Relaxed structures from a DFT study of interstitial H in amorphous InGaZnO4

They can include metastable forms and reference structures, such as a clean host or a free molecule. Learned potentials proposed many of the starting structures, and made any amorphous part.

A periodic cell (Ga24HIn24O96Zn24, charge -1), relaxed in HSE06:
169
Lattice="12.9591 0 0 0 12.9591 0 0 0 12.9591" pbc="T T T"
Ga 9.098 12.297 0.001
O 7.538 0.462 0.165
Zn 1.196 10.162 0.205
O 10.397 0.609 0.251
O 3.322 5.731 0.264
In 5.345 6.134 0.363
Zn 11.319 9.786 0.53
In 10.251 2.647 0.574
Zn 8.787 8.283 0.792
In 12.044 6.914 0.964
O 0.464 0.941 1.105
Zn 11.856 12.731 1.113
O 7.696 6.77 1.21
O 2.775 9.698 1.192
O 9.615 4.47 1.286
O 12.662 10.961 1.305
O 6.594 2.586 1.51
In 2.515 4.305 1.564
O 10.504 8.322 1.552
In 4.366 11.034 1.604
O 3.494 12.908 1.645
O 6.108 9.619 1.728
O 8.911 11.444 1.737
Ga 7.08 0.871 1.909
O 3.961 2.933 2.027
Zn 1.645 12.653 2.118
O 5.569 5.37 2.248
O 0.826 7.024 2.239
O 0.646 3.957 2.414
Ga 7.337 10.849 2.423
O 6.169 12.315 2.477
O 10.99 2.505 2.583
Ga 5.578 3.569 2.684
In 2.28 8.371 2.663
Ga 3.665 1.344 2.842
O 11.5 5.973 2.932
Ga 7.679 6.305 3.006
O 8.461 1.064 3.106
In 12.913 2.048 3.087
O 4.143 7.715 3.084
O 11.735 12.589 3.141
Ga 12.569 10.928 3.25
Zn 9.838 12.58 3.18
In 10.193 4.297 3.317
Ga 0.389 5.568 3.272
O 1.419 11.209 3.357
O 1.928 1.27 3.5
O 2.853 5.226 3.533
Zn 10.64 7.848 3.627
O 8.167 4.647 3.694
Ga 4.583 6.027 3.835
O 4.215 10.717 3.81
In 5.499 9.032 3.948
O 11.894 9.4 3.973
O 7.354 10.048 4.043
O 5.038 1.362 4.081
O 6.337 6.978 4.118
O 8.815 7.36 4.105
O 5.373 4.12 4.474
Zn 5.123 12.371 4.456
O 1.937 8.857 4.668
Ga 2.448 10.807 4.92
O 9.399 12.137 5.045
In 8.036 1.071 5.077
O 0.548 5.433 5.083
O 0.018 1.772 5.165
Zn 7.182 4.454 5.322
O 10.885 4.013 5.358
O 3.077 12.62 5.398
Ga 1.785 1.173 5.458
Ga 7.487 7.657 5.546
In 2.453 4.742 5.598
O 11.322 7.181 5.596
Zn 8.11 10.726 5.637
O 4.022 6.281 5.721
O 6.673 12.537 5.714
In 12.893 8.924 5.78
O 2.816 2.706 5.875
Ga 11.865 5.434 5.933
O 0.671 10.908 5.922
In 4.919 2.521 5.962
O 7.088 2.635 6.102
O 5.962 8.739 6.06
Zn 11.473 2.231 6.275
In 3.031 8.089 6.359
O 8.679 8.825 6.471
O 9.561 1.45 6.554
O 7.083 6.024 6.553
O 3.382 10.159 6.571
Ga 9.922 12.536 6.773
Ga 10.26 7.948 6.901
O 1.145 7.897 7.152
O 1.428 0.381 7.271
Ga 5.323 6.024 7.341
O 11.39 9.343 7.264
Ga 0.177 11.921 7.309
In 3.439 12.157 7.436
O 11.579 12.85 7.381
O 4.856 0.998 7.519
O 4.819 4.207 7.506
O 8.58 11.491 7.539
Ga 6.452 12.724 7.547
O 2.093 5.088 7.694
O 12.199 5.413 7.726
Zn 8.194 2.346 7.814
O 4.281 7.469 8.006
In 5.371 9.399 8.021
O 5.338 11.436 8.119
O 12.396 2.415 8.212
O 9.655 6.829 8.204
Zn 8.606 9.698 8.342
Zn 8.056 5.763 8.37
In 0.822 6.531 8.633
O 7.366 0.798 8.708
Zn 1.297 1.73 8.684
Ga 3.352 4.201 8.655
O 8.252 3.925 8.874
Ga 12.149 4.05 8.92
O 0.077 11.11 9.023
Zn 11.835 9.571 9.127
O 6.23 6.134 9.155
O 7.051 9.067 9.217
Zn 11.48 0.784 9.281
O 2.941 2.528 9.269
O 2.73 12.257 9.369
In 4.813 1.528 9.59
Zn 8.852 0.011 9.712
O 9.864 1.739 9.692
H 10.426 12.263 9.666
O 12.29 7.704 9.805
O 4.157 9.424 9.834
O 9.925 9.287 9.853
O 10.798 4.575 10.106
In 4.043 7.39 10.141
Ga 9.338 3.369 10.235
O 0.441 4.64 10.177
O 3.868 5.16 10.196
In 10.341 6.994 10.177
Ga 1.114 12.026 10.226
O 0.363 0.793 10.446
Zn 5.962 4.639 10.358
O 1.997 7.048 10.392
Zn 7.053 7.619 10.467
O 5.921 2.775 10.722
In 3.85 11.172 10.839
O 4.951 12.933 10.838
O 8.497 6.433 10.871
Ga 9.047 10.156 11.207
O 8.169 11.815 11.207
Zn 0.493 7.662 11.412
In 2.193 5.096 11.532
Ga 12.045 4.84 11.651
O 1.831 11.201 11.674
O 5.432 7.603 11.811
Zn 6.373 12.425 11.925
O 8.788 3.279 11.984
In 0.636 1.944 12.248
O 7.968 9.056 12.222
O 11.901 3.13 12.317
O 6.56 4.857 12.292
O 10.8 6.203 12.252
O 10.269 10.879 12.372
Zn 6.79 2.839 12.466
O 0.395 5.873 12.52
O 5.127 10.937 12.542
O 2.069 3.311 12.594
In 8.625 5.389 12.694
Zn 6.057 9.259 12.705
O 12.846 8.686 12.84

A periodic cell (Ga24HIn24O96Zn24, charge +1), relaxed in r2SCAN:
169
Lattice="12.9591 0 0 0 12.9591 0 0 0 12.9591" pbc="T T T"
O 7.572 0.5 0.144
O 10.444 0.613 0.216
Zn 1.19 10.175 0.177
O 3.371 5.724 0.264
In 5.403 6.155 0.388
Zn 11.29 9.786 0.512
In 10.293 2.639 0.594
Zn 8.765 8.274 0.789
In 12.034 6.904 0.948
O 0.469 0.936 1.11
O 2.784 9.672 1.125
Zn 11.861 12.716 1.109
O 9.632 4.487 1.245
O 7.663 6.755 1.176
O 12.651 10.952 1.278
O 10.482 8.315 1.533
O 6.664 2.555 1.577
In 2.537 4.293 1.566
In 4.36 11.011 1.575
O 3.497 12.898 1.615
O 6.101 9.554 1.675
O 8.938 11.423 1.685
Ga 7.103 0.814 1.925
O 4 2.91 2.016
Zn 1.65 12.631 2.094
O 0.827 7.007 2.21
O 5.604 5.345 2.262
Ga 7.352 10.788 2.323
O 0.635 3.951 2.38
O 6.177 12.255 2.431
O 10.961 2.502 2.618
In 2.274 8.371 2.627
Ga 5.608 3.546 2.704
Ga 3.675 1.318 2.828
O 11.489 5.986 2.933
Ga 7.642 6.28 2.988
O 4.141 7.679 3.041
O 8.497 0.948 3.121
In 12.91 2.037 3.065
O 11.73 12.563 3.146
Ga 12.573 10.9 3.223
Zn 9.852 12.484 3.219
In 10.173 4.323 3.308
Ga 0.388 5.561 3.256
O 1.431 11.165 3.309
O 1.93 1.257 3.489
O 2.839 5.205 3.534
Zn 10.623 7.845 3.616
O 8.127 4.605 3.655
Ga 4.57 6.006 3.834
O 4.224 10.69 3.791
In 5.513 8.997 3.901
O 11.881 9.381 3.943
O 7.405 9.978 3.937
O 5.066 1.309 4.067
O 6.326 6.952 4.135
O 8.809 7.318 4.119
Zn 5.128 12.327 4.439
O 5.36 4.109 4.482
O 1.943 8.85 4.655
Ga 2.447 10.782 4.883
In 8.055 1.042 5.08
O 0.519 5.45 5.077
O 12.927 1.727 5.153
O 9.439 12.084 5.181
Zn 7.178 4.472 5.309
Ga 1.749 1.133 5.435
O 10.835 4.063 5.373
O 3.051 12.582 5.356
Zn 8.134 10.67 5.515
In 2.416 4.727 5.6
O 11.293 7.234 5.597
Ga 7.497 7.651 5.552
O 4.03 6.247 5.723
O 6.738 12.411 5.712
In 12.887 8.917 5.759
In 4.869 2.524 5.91
O 2.757 2.68 5.887
Ga 11.833 5.489 5.927
O 0.652 10.917 5.909
O 7.068 2.617 6.048
O 5.996 8.766 6.031
Zn 11.448 2.337 6.203
In 3.034 8.053 6.342
O 8.671 8.947 6.476
O 9.557 1.491 6.603
O 7.125 6.008 6.566
O 3.42 10.13 6.569
Ga 10.246 8.015 6.916
Ga 9.912 12.595 6.893
O 1.145 7.91 7.153
O 1.384 0.349 7.253
Ga 5.351 6 7.337
O 11.397 9.398 7.272
Ga 0.142 11.873 7.338
O 4.77 0.937 7.363
In 3.379 12.109 7.405
O 4.86 4.169 7.511
Ga 6.394 12.731 7.501
Zn 8.068 2.416 7.734
O 2.099 5.069 7.707
O 12.184 5.465 7.718
O 11.515 12.724 7.687
O 4.307 7.451 8
In 5.341 9.42 7.98
O 8.609 11.774 7.961
O 12.438 2.448 8.123
O 9.641 6.838 8.177
O 5.319 11.469 8.197
Zn 8.576 9.804 8.347
Zn 8.103 5.699 8.433
Zn 1.373 1.742 8.608
In 0.839 6.54 8.636
O 7.041 1 8.737
Ga 3.386 4.199 8.654
Ga 12.187 4.073 8.87
O 8.206 3.819 8.988
O 6.267 6.097 9.134
Zn 11.907 9.552 9.126
O 0.175 11.055 9.053
O 7.039 9.103 9.192
Zn 11.629 0.986 9.267
O 2.991 2.513 9.259
In 4.797 1.374 9.447
O 2.784 12.379 9.381
Zn 8.498 0.02 9.635
O 9.853 1.417 9.774
O 12.307 7.71 9.806
O 9.939 9.323 9.811
O 4.123 9.444 9.807
O 10.8 4.394 10.072
In 4.045 7.409 10.136
Ga 9.401 3.156 10.224
O 0.45 4.658 10.153
O 3.906 5.145 10.207
In 10.334 7.06 10.154
Ga 1.157 12.063 10.228
O 0.368 0.828 10.405
Zn 5.965 4.717 10.423
O 2.006 7.047 10.408
Zn 7.064 7.639 10.404
O 8.482 6.413 10.791
In 3.881 11.196 10.831
O 4.981 0.018 10.903
O 5.571 2.773 10.947
Ga 9.051 10.142 11.193
O 8.188 11.823 11.159
Zn 0.511 7.676 11.421
H 4.748 2.892 11.455
In 2.201 5.119 11.543
Ga 12.049 4.817 11.611
O 1.866 11.266 11.695
O 5.475 7.57 11.766
O 8.808 3.189 11.963
Zn 6.387 12.409 11.982
O 10.792 6.185 12.174
O 7.976 9.04 12.196
In 0.682 1.943 12.253
O 11.932 3.116 12.314
O 6.592 4.793 12.295
O 10.304 10.903 12.305
O 0.386 5.857 12.514
O 5.168 10.924 12.522
Zn 6.947 2.817 12.599
O 2.166 3.286 12.56
In 8.672 5.393 12.627
Zn 6.053 9.226 12.66
O 12.829 8.691 12.831
Ga 9.141 12.316 12.925

A periodic cell (Ga24HIn24O96Zn24, charge +1), relaxed in HSE06:
169
Lattice="12.9591 0 0 0 12.9591 0 0 0 12.9591" pbc="T T T"
O 7.549 0.507 0.146
O 10.425 0.617 0.244
O 3.38 5.708 0.246
Zn 1.198 10.165 0.175
In 5.405 6.135 0.367
Zn 11.312 9.792 0.498
In 10.313 2.641 0.587
Zn 8.774 8.265 0.782
In 12.052 6.916 0.935
O 0.462 0.947 1.118
Zn 11.857 12.725 1.133
O 9.624 4.463 1.238
O 7.683 6.743 1.178
O 2.768 9.675 1.164
O 12.665 10.954 1.279
O 10.5 8.313 1.512
O 6.656 2.561 1.586
In 2.554 4.304 1.56
In 4.341 11.009 1.582
O 3.485 12.889 1.628
O 6.071 9.574 1.681
O 8.895 11.432 1.684
Ga 7.104 0.824 1.931
O 3.994 2.908 2.003
Zn 1.64 12.64 2.12
O 5.581 5.357 2.247
O 0.831 7.018 2.212
Ga 7.314 10.805 2.327
O 0.665 3.966 2.374
O 6.161 12.278 2.433
O 10.998 2.524 2.601
Ga 5.59 3.562 2.688
In 2.274 8.369 2.652
Ga 3.671 1.321 2.821
O 11.496 5.981 2.909
Ga 7.664 6.307 2.993
O 8.485 0.951 3.138
In 12.936 2.074 3.065
O 4.131 7.698 3.085
O 11.695 12.524 3.143
Ga 0.389 5.569 3.244
Ga 12.565 10.888 3.218
Zn 9.822 12.461 3.226
In 10.187 4.322 3.291
O 1.41 11.182 3.34
O 1.934 1.27 3.489
O 2.858 5.204 3.531
Zn 10.635 7.844 3.611
O 8.165 4.646 3.663
Ga 4.575 6.018 3.835
O 4.218 10.696 3.797
In 5.501 9.01 3.921
O 7.372 10.002 3.941
O 11.891 9.374 3.959
O 5.038 1.313 4.075
O 6.33 6.959 4.124
O 8.803 7.364 4.112
Zn 5.13 12.333 4.432
O 5.369 4.109 4.468
O 1.936 8.853 4.665
Ga 2.437 10.782 4.894
In 8.054 1.035 5.089
O 12.939 1.729 5.138
O 0.529 5.438 5.06
O 9.43 12.069 5.19
Zn 7.18 4.466 5.29
Ga 1.758 1.143 5.436
O 10.857 4.059 5.352
O 3.036 12.581 5.373
Ga 7.493 7.652 5.55
Zn 8.154 10.642 5.515
In 2.424 4.739 5.592
O 11.294 7.216 5.599
O 4.025 6.258 5.726
O 6.735 12.436 5.715
In 12.888 8.922 5.774
In 4.869 2.53 5.9
O 2.766 2.697 5.87
Ga 11.85 5.479 5.919
O 0.661 10.902 5.949
O 7.064 2.612 6.038
O 6 8.766 6.034
Zn 11.457 2.333 6.193
In 3.032 8.056 6.348
O 8.676 8.926 6.486
O 9.553 1.476 6.588
O 7.123 6.01 6.554
O 3.411 10.121 6.569
Ga 10.25 7.99 6.917
Ga 9.915 12.586 6.891
O 1.149 7.892 7.143
O 1.385 0.358 7.257
Ga 5.358 6.003 7.338
O 11.397 9.368 7.278
Ga 0.147 11.886 7.349
O 4.753 0.953 7.373
In 3.367 12.096 7.404
O 4.855 4.18 7.501
Ga 6.35 12.756 7.484
Zn 8.065 2.401 7.727
O 2.101 5.073 7.697
O 12.196 5.452 7.709
O 11.523 12.743 7.663
O 4.319 7.455 8.005
In 5.351 9.416 7.984
O 8.656 11.749 7.976
O 12.441 2.452 8.137
O 9.646 6.836 8.197
O 5.306 11.461 8.151
Zn 8.114 5.679 8.408
Zn 8.588 9.788 8.359
Zn 1.373 1.741 8.62
Ga 3.387 4.206 8.643
In 0.838 6.535 8.626
O 7.041 0.983 8.72
Ga 12.191 4.077 8.874
O 8.249 3.808 8.963
O 6.288 6.081 9.127
Zn 11.898 9.55 9.128
O 0.144 11.077 9.068
O 7.037 9.095 9.188
Zn 11.631 0.983 9.263
O 2.999 2.52 9.251
In 4.785 1.377 9.45
O 2.77 12.351 9.371
Zn 8.501 0.002 9.62
O 9.855 1.403 9.782
O 12.298 7.698 9.797
O 9.935 9.319 9.844
O 4.138 9.445 9.81
O 10.814 4.373 10.081
In 4.031 7.42 10.132
Ga 9.412 3.144 10.22
O 0.453 4.669 10.151
O 3.9 5.154 10.196
In 10.329 7.07 10.168
Ga 1.152 12.061 10.235
O 0.379 0.826 10.429
Zn 5.948 4.718 10.426
O 2.008 7.042 10.391
Zn 7.058 7.625 10.395
O 8.496 6.44 10.835
In 3.871 11.189 10.827
O 5.563 2.766 10.942
O 4.984 12.953 10.863
Ga 9.045 10.15 11.216
O 8.186 11.829 11.172
Zn 0.499 7.654 11.404
H 4.748 2.882 11.454
In 2.203 5.118 11.536
Ga 12.057 4.815 11.61
O 1.871 11.247 11.683
O 5.46 7.562 11.765
O 8.817 3.189 11.956
Zn 6.372 12.402 11.981
O 10.81 6.179 12.172
O 7.966 9.064 12.219
In 0.686 1.946 12.268
O 11.948 3.119 12.32
O 6.598 4.786 12.29
O 10.291 10.912 12.325
O 0.395 5.858 12.508
O 5.14 10.926 12.524
Zn 6.961 2.808 12.604
O 2.158 3.291 12.552
In 8.678 5.379 12.632
Zn 6.041 9.23 12.664
O 12.838 8.688 12.814
Ga 9.125 12.326 12.933

A periodic cell (Ga24HIn24O96Zn24, charge +1), relaxed in r2SCAN:
169
Lattice="12.9591 0 0 0 12.9591 0 0 0 12.9591" pbc="T T T"
O 7.571 0.406 0.156
O 10.424 0.609 0.232
Zn 1.174 10.175 0.206
O 3.325 5.755 0.285
In 5.354 6.165 0.393
In 10.246 2.643 0.59
Zn 11.287 9.788 0.56
Zn 8.752 8.279 0.774
In 12.011 6.901 0.955
O 0.462 0.939 1.123
O 2.778 9.688 1.145
Zn 11.851 12.734 1.125
O 7.66 6.777 1.194
O 9.635 4.504 1.265
O 12.64 10.966 1.302
O 6.635 2.559 1.498
O 10.458 8.319 1.546
In 2.505 4.293 1.569
In 4.351 11.035 1.586
O 3.488 12.914 1.629
O 6.093 9.58 1.689
O 8.956 11.384 1.712
Ga 7.084 0.832 1.897
O 3.979 2.924 2.035
Zn 1.642 12.643 2.107
O 0.803 7.017 2.22
O 5.597 5.349 2.259
O 0.611 3.955 2.415
Ga 7.35 10.809 2.351
O 6.169 12.269 2.45
O 10.94 2.494 2.616
In 2.264 8.363 2.622
Ga 5.609 3.546 2.672
Ga 3.662 1.334 2.845
O 11.472 6 2.948
Ga 7.644 6.284 2.991
O 4.128 7.672 3.035
O 8.474 0.955 3.1
In 12.887 2.035 3.078
Ga 12.561 10.926 3.243
Zn 9.842 12.494 3.216
O 11.723 12.591 3.165
In 10.171 4.319 3.314
Ga 0.369 5.573 3.27
O 1.417 11.189 3.335
O 1.919 1.26 3.506
O 2.823 5.213 3.532
Zn 10.611 7.852 3.616
O 8.123 4.611 3.662
Ga 4.564 5.992 3.824
O 4.21 10.689 3.81
In 5.5 8.991 3.88
O 11.851 9.41 3.957
O 7.383 9.982 3.958
O 5.054 1.311 4.082
O 6.317 6.954 4.129
O 8.801 7.323 4.142
Zn 5.133 12.33 4.43
O 5.355 4.106 4.466
O 1.913 8.864 4.649
Ga 2.438 10.793 4.898
In 8.048 1.046 5.066
O 0.521 5.488 5.092
O 12.929 1.743 5.167
O 9.425 12.078 5.166
Zn 7.163 4.473 5.309
Ga 1.743 1.143 5.447
O 10.847 4.069 5.372
O 3.052 12.582 5.384
Ga 7.484 7.646 5.546
Zn 8.104 10.688 5.537
In 2.404 4.714 5.587
O 11.285 7.239 5.594
O 4.016 6.245 5.71
O 6.729 12.421 5.715
In 12.847 8.944 5.77
In 4.872 2.533 5.92
O 2.761 2.682 5.895
Ga 11.834 5.494 5.937
O 0.653 10.923 5.938
O 7.063 2.619 6.039
O 5.981 8.754 6.013
Zn 11.446 2.338 6.216
In 2.948 8.006 6.306
O 8.632 8.944 6.506
O 9.575 1.488 6.559
O 7.095 6.016 6.571
O 3.389 10.107 6.607
Ga 10.223 7.998 6.9
Ga 9.94 12.597 6.864
O 1.089 7.93 7.17
O 1.391 0.371 7.272
Ga 5.321 6.019 7.329
O 11.338 9.41 7.277
O 4.761 0.985 7.432
Ga 0.15 11.893 7.362
In 3.378 12.17 7.436
O 4.848 4.195 7.519
Ga 6.341 12.79 7.488
Zn 8.116 2.416 7.707
O 2.089 5.095 7.689
O 12.157 5.486 7.734
O 11.541 12.788 7.651
In 5.169 9.444 7.824
O 4.25 7.463 7.974
O 8.713 11.74 7.971
O 12.44 2.473 8.14
O 9.598 6.872 8.184
O 5.343 11.453 8.156
Zn 8.723 9.824 8.321
Zn 8.072 5.709 8.427
Zn 1.37 1.758 8.637
O 7.138 0.977 8.66
Ga 3.36 4.212 8.653
In 0.833 6.541 8.655
O 8.356 3.857 8.871
Ga 12.171 4.092 8.887
Zn 11.897 9.521 9.125
O 0.101 11.062 9.072
O 6.24 6.176 9.158
O 7.027 9.19 9.236
Zn 11.621 1.009 9.268
O 2.982 2.533 9.272
O 2.713 12.273 9.381
In 4.906 1.561 9.537
Zn 8.536 0.015 9.622
O 9.861 1.439 9.806
O 12.299 7.701 9.82
O 9.929 9.292 9.827
O 4.287 9.456 9.826
H 6.653 9.917 9.758
O 10.801 4.438 10.103
In 4.046 7.416 10.123
Ga 9.378 3.182 10.237
O 0.453 4.679 10.155
O 3.878 5.187 10.188
In 10.35 6.989 10.15
Ga 1.103 12.04 10.254
O 0.356 0.823 10.419
Zn 5.926 4.679 10.384
O 2.004 7.092 10.413
Zn 7.035 7.569 10.524
O 5.947 2.817 10.733
O 8.491 6.393 10.788
In 3.848 11.207 10.837
O 5.021 12.931 10.771
O 8.179 11.777 11.114
Ga 9.087 10.132 11.216
Zn 0.505 7.681 11.442
In 2.204 5.12 11.545
Ga 12.045 4.818 11.638
O 1.839 11.249 11.714
O 5.442 7.613 11.793
Zn 6.372 12.445 11.941
O 8.789 3.223 11.975
O 10.779 6.189 12.202
O 7.948 9.023 12.158
In 0.655 1.944 12.263
O 11.906 3.114 12.322
O 6.567 4.881 12.293
O 10.309 10.901 12.333
Zn 6.785 2.864 12.473
O 0.38 5.871 12.518
O 5.144 10.953 12.523
O 2.091 3.319 12.598
In 8.64 5.377 12.649
Zn 6.025 9.253 12.699
O 12.815 8.697 12.852
Ga 9.136 12.294 12.95

A periodic cell (Ga24HIn24O96Zn24, charge +1), relaxed in HSE06:
169
Lattice="12.9591 0 0 0 12.9591 0 0 0 12.9591" pbc="T T T"
Ga 9.12 12.303 0
O 7.549 0.411 0.16
Zn 1.184 10.166 0.2
O 10.406 0.612 0.258
O 3.333 5.735 0.264
In 5.353 6.137 0.364
Zn 11.31 9.794 0.541
In 10.268 2.643 0.581
Zn 8.766 8.27 0.767
In 12.031 6.913 0.943
O 0.454 0.95 1.132
Zn 11.846 12.741 1.148
O 7.686 6.765 1.197
O 2.763 9.693 1.183
O 9.633 4.48 1.256
O 12.656 10.968 1.302
O 6.623 2.564 1.504
O 10.482 8.319 1.526
In 2.52 4.297 1.559
In 4.333 11.034 1.59
O 3.474 12.904 1.643
O 6.062 9.598 1.697
O 8.915 11.392 1.712
Ga 7.083 0.843 1.902
O 3.969 2.918 2.024
Zn 1.63 12.649 2.133
O 5.568 5.361 2.24
O 0.808 7.032 2.224
O 0.638 3.969 2.404
Ga 7.314 10.824 2.352
O 6.152 12.29 2.448
O 10.975 2.514 2.6
In 2.261 8.369 2.649
Ga 5.59 3.562 2.652
Ga 3.658 1.334 2.843
O 11.483 5.995 2.925
Ga 7.669 6.314 2.997
O 8.457 0.956 3.121
In 12.912 2.071 3.077
O 4.112 7.692 3.084
Ga 12.552 10.914 3.238
Zn 9.811 12.474 3.225
O 11.688 12.552 3.162
In 10.188 4.319 3.296
Ga 0.376 5.58 3.257
O 1.395 11.204 3.366
O 1.921 1.27 3.509
O 2.836 5.209 3.528
Zn 10.625 7.852 3.61
O 8.163 4.655 3.668
Ga 4.566 6.002 3.821
O 4.204 10.696 3.817
In 5.489 9.004 3.895
O 11.864 9.403 3.975
O 7.35 10.008 3.96
O 5.025 1.311 4.094
O 6.321 6.962 4.115
O 8.797 7.372 4.136
O 5.363 4.104 4.449
Zn 5.14 12.332 4.425
O 1.908 8.87 4.662
Ga 2.429 10.794 4.909
In 8.043 1.038 5.079
O 0.53 5.472 5.074
O 12.937 1.744 5.153
O 9.416 12.066 5.179
Zn 7.164 4.466 5.284
Ga 1.748 1.152 5.449
O 10.867 4.067 5.351
O 3.034 12.579 5.403
Ga 7.479 7.649 5.542
Zn 8.121 10.663 5.533
In 2.413 4.724 5.58
O 11.284 7.224 5.599
O 4.011 6.254 5.71
O 6.726 12.442 5.723
In 12.848 8.951 5.787
In 4.871 2.536 5.912
O 2.769 2.697 5.879
Ga 11.85 5.487 5.928
O 7.058 2.617 6.031
O 5.989 8.757 6.014
O 0.668 10.907 5.983
Zn 11.45 2.333 6.203
In 2.949 8.007 6.308
O 9.568 1.477 6.548
O 8.638 8.928 6.517
O 7.094 6.018 6.554
O 3.394 10.092 6.61
Ga 10.227 7.977 6.904
Ga 9.939 12.593 6.867
O 1.095 7.91 7.157
O 1.392 0.382 7.278
Ga 5.329 6.021 7.326
O 11.342 9.381 7.285
O 4.749 1 7.445
Ga 0.155 11.907 7.375
In 3.373 12.166 7.435
O 4.842 4.206 7.506
Ga 6.313 12.807 7.483
O 11.548 12.805 7.629
Zn 8.105 2.405 7.706
O 2.092 5.098 7.68
O 12.17 5.475 7.723
In 5.165 9.445 7.817
O 4.267 7.464 7.976
O 8.753 11.722 7.989
O 5.329 11.451 8.123
O 12.443 2.479 8.154
O 9.604 6.87 8.205
Zn 8.724 9.809 8.334
Zn 8.084 5.689 8.394
Zn 1.369 1.764 8.646
Ga 3.363 4.221 8.642
In 0.831 6.538 8.644
O 7.145 0.96 8.65
O 8.386 3.847 8.86
Ga 12.174 4.098 8.891
O 6.266 6.154 9.147
Zn 11.885 9.526 9.132
O 0.07 11.088 9.088
O 7.018 9.182 9.232
Zn 11.627 1.006 9.265
O 2.987 2.546 9.267
O 2.704 12.244 9.369
Zn 8.544 0.004 9.616
In 4.882 1.556 9.551
O 9.869 1.431 9.816
O 12.289 7.693 9.811
O 4.295 9.454 9.823
H 6.64 9.898 9.759
O 9.921 9.293 9.854
O 10.813 4.425 10.109
In 4.032 7.425 10.115
Ga 9.393 3.174 10.233
O 0.456 4.691 10.152
O 3.874 5.197 10.177
In 10.346 6.998 10.166
Ga 1.103 12.04 10.26
O 0.37 0.821 10.443
Zn 5.918 4.668 10.38
O 2.005 7.088 10.391
Zn 7.025 7.548 10.511
O 5.93 2.805 10.728
O 8.509 6.427 10.842
In 3.843 11.197 10.828
O 5.014 12.914 10.753
O 8.178 11.784 11.128
Ga 9.078 10.141 11.236
Zn 0.495 7.658 11.424
In 2.206 5.114 11.535
Ga 12.055 4.817 11.639
O 1.849 11.23 11.699
O 5.432 7.602 11.787
Zn 6.357 12.43 11.943
O 8.801 3.223 11.967
O 10.804 6.185 12.202
O 7.939 9.049 12.183
In 0.659 1.945 12.278
O 11.921 3.116 12.324
O 6.579 4.874 12.285
O 10.295 10.909 12.35
Zn 6.801 2.854 12.462
O 0.394 5.87 12.513
O 5.118 10.946 12.523
O 2.086 3.322 12.588
In 8.646 5.364 12.656
Zn 6.015 9.25 12.704
O 12.827 8.695 12.832
